Relaxed structures: InAs0.5625P0.4375/In0.75Ga0.25As on In0.6875Ga0.3125As(110)

Each layer is strained to the substrate's lattice, and an alloy is one quasirandom cell.

Bulk InAs0.5625P0.4375, strained in its (110) plane (9 As, 16 In and 7 P atoms), relaxed in r2SCAN+rVV10:
32
Lattice="8.4146 0 0 0 11.9 0 0 0 8.5316" pbc="T T T"
In 8.367 0.005 1.018
As 2.097 4.467 1.042
As 6.317 4.463 1.046
In 4.209 6.008 1.013
In 8.412 6.018 1.019
As 2.095 10.393 1.046
P 6.321 10.389 1.043
In 4.256 11.869 1.06
As 4.225 1.458 3.215
As 8.398 1.452 3.213
In 2.101 2.981 3.2
As 4.222 7.449 3.213
As 8.4 7.448 3.213
In 6.317 9.013 3.2
In 6.315 3.031 3.251
In 2.098 8.968 3.25
In 4.209 11.822 5.34
As 2.098 4.47 5.354
P 6.318 4.47 5.357
In 4.254 5.96 5.384
In 8.37 5.971 5.378
P 2.094 10.397 5.358
P 6.319 10.392 5.353
In 8.411 11.858 5.378
P 8.396 1.453 7.449
In 6.352 2.971 7.418
P 4.222 7.461 7.449
P 8.4 7.462 7.449
In 2.104 8.888 7.419
As 4.222 1.459 7.451
In 2.059 2.92 7.463
In 6.311 8.934 7.462

Bulk In0.75Ga0.25As, strained in its (110) plane (16 As, 4 Ga and 12 In atoms), relaxed in r2SCAN+rVV10:
32
Lattice="8.4146 0 0 0 11.9 0 0 0 8.4838" pbc="T T T"
In 0.018 5.984 1.039
In 4.191 5.98 1.04
As 2.107 10.261 0.955
In 0.024 11.866 1.042
In 4.187 11.869 1.044
As 2.114 4.429 1.063
As 6.302 4.459 1.057
As 6.312 10.349 1.063
As 0.007 1.481 3.188
In 2.123 2.999 3.243
In 6.287 3.006 3.247
In 2.121 8.907 3.229
In 6.293 8.904 3.241
As 4.193 1.391 3.292
As 4.206 7.347 3.277
As 0.001 7.377 3.285
As 2.104 4.629 5.303
As 6.311 4.661 5.32
Ga 0.021 5.996 5.317
Ga 4.188 5.988 5.319
As 6.212 10.499 5.305
In 0.019 11.882 5.32
Ga 4.185 11.88 5.324
As 2.198 10.409 5.396
As 4.207 1.421 7.317
As 4.115 7.433 7.324
As 0.096 7.463 7.312
As 8.413 1.512 7.417
In 2.126 3.006 7.365
In 6.288 3.014 7.369
Ga 2.125 8.897 7.361
In 6.296 8.903 7.368

A superlattice of the two layers (50 As, 8 Ga, 56 In and 14 P atoms), relaxed in r2SCAN:
128
Lattice="8.4146 0 0 0 11.9 0 0 0 34.0308" pbc="T T T"
As 2.107 10.292 0.93
In 0.02 6.006 0.998
In 4.232 11.845 0.974
In 8.393 11.842 1.036
As 2.111 4.451 1.086
As 6.306 4.487 1.075
In 4.191 6.011 1.052
P 6.311 10.379 1.064
As 4.222 1.41 3.162
As 8.403 1.407 3.22
In 2.103 2.934 3.212
In 6.315 2.991 3.237
As 4.225 7.449 3.239
As 8.399 7.434 3.199
In 2.098 8.953 3.208
In 6.319 9.003 3.213
P 6.32 4.435 5.345
P 2.094 10.374 5.328
In 4.209 11.799 5.315
As 2.099 4.443 5.35
In 4.257 5.93 5.384
In 8.369 5.945 5.362
P 6.322 10.375 5.363
In 8.414 11.836 5.391
As 4.221 1.433 7.434
In 6.352 2.946 7.414
P 4.223 7.433 7.446
P 8.401 7.433 7.437
In 2.106 8.864 7.394
P 8.399 1.434 7.453
In 2.062 2.9 7.46
In 6.311 8.904 7.456
In 4.21 5.984 9.543
In 8.414 5.994 9.546
In 8.368 11.878 9.545
As 2.099 4.444 9.571
As 6.317 4.44 9.573
As 2.096 10.364 9.561
P 6.321 10.366 9.56
In 4.255 11.845 9.583
As 8.398 1.426 11.736
In 2.103 2.95 11.72
As 4.224 7.426 11.741
As 8.399 7.424 11.745
In 6.318 8.99 11.709
As 4.225 1.425 11.751
In 6.313 3.003 11.775
In 2.099 8.943 11.772
As 2.1 4.446 13.865
P 6.317 4.445 13.881
In 4.253 5.934 13.909
In 8.372 5.944 13.913
P 2.094 10.37 13.886
P 6.32 10.371 13.855
In 4.208 11.798 13.89
In 8.413 11.832 13.899
In 6.352 2.942 15.939
In 6.313 8.885 15.931
As 4.215 1.435 16.011
P 8.404 1.434 15.959
In 2.059 2.905 15.971
P 4.214 7.435 15.974
P 8.406 7.423 15.998
In 2.1 8.869 15.951
In 8.41 0.028 18.085
As 2.099 4.448 18.085
As 6.312 4.435 18.094
In 4.21 5.976 18.066
In 8.409 5.994 18.123
As 2.092 10.361 18.132
As 6.319 10.36 18.103
In 4.209 11.892 18.197
As 0.001 1.525 20.242
In 2.12 3.046 20.293
In 6.286 3.044 20.324
As 4.202 7.349 20.316
In 2.12 8.924 20.332
In 6.289 8.916 20.29
As 4.194 1.44 20.406
As 0 7.394 20.362
In 0.017 0.003 22.366
Ga 4.186 0.007 22.413
As 2.103 4.656 22.371
As 6.31 4.694 22.395
Ga 0.02 6.026 22.396
Ga 4.187 6.019 22.381
As 6.209 10.516 22.359
As 2.199 10.432 22.486
As 4.208 1.446 24.4
In 2.123 3.027 24.431
In 6.289 3.037 24.436
As 0.097 7.491 24.388
As 4.115 7.462 24.391
Ga 2.125 8.926 24.445
In 6.297 8.932 24.437
As 8.411 1.528 24.472
As 2.106 10.29 26.517
As 2.114 4.451 26.614
As 6.303 4.481 26.61
In 0.018 6.004 26.59
In 4.192 6.002 26.588
As 6.312 10.371 26.625
In 0.022 11.892 26.592
In 4.189 11.893 26.602
As 0.007 1.505 28.743
As 4.193 1.422 28.837
In 2.121 3.029 28.803
In 6.289 3.031 28.803
As 0.003 7.401 28.83
As 4.205 7.371 28.828
In 2.121 8.932 28.783
In 6.294 8.927 28.81
In 0.017 0.008 30.879
Ga 4.188 0.006 30.857
As 2.103 4.654 30.871
As 6.312 4.684 30.876
Ga 0.018 6.027 30.861
Ga 4.191 6.015 30.871
As 2.199 10.435 30.944
As 6.211 10.518 30.884
As 4.213 1.445 32.84
As 0.091 7.502 32.844
In 2.126 3.024 32.936
In 6.287 3.042 32.928
As 4.122 7.459 32.879
Ga 2.129 8.919 32.904
As 8.407 1.531 32.985
In 6.294 8.951 32.981
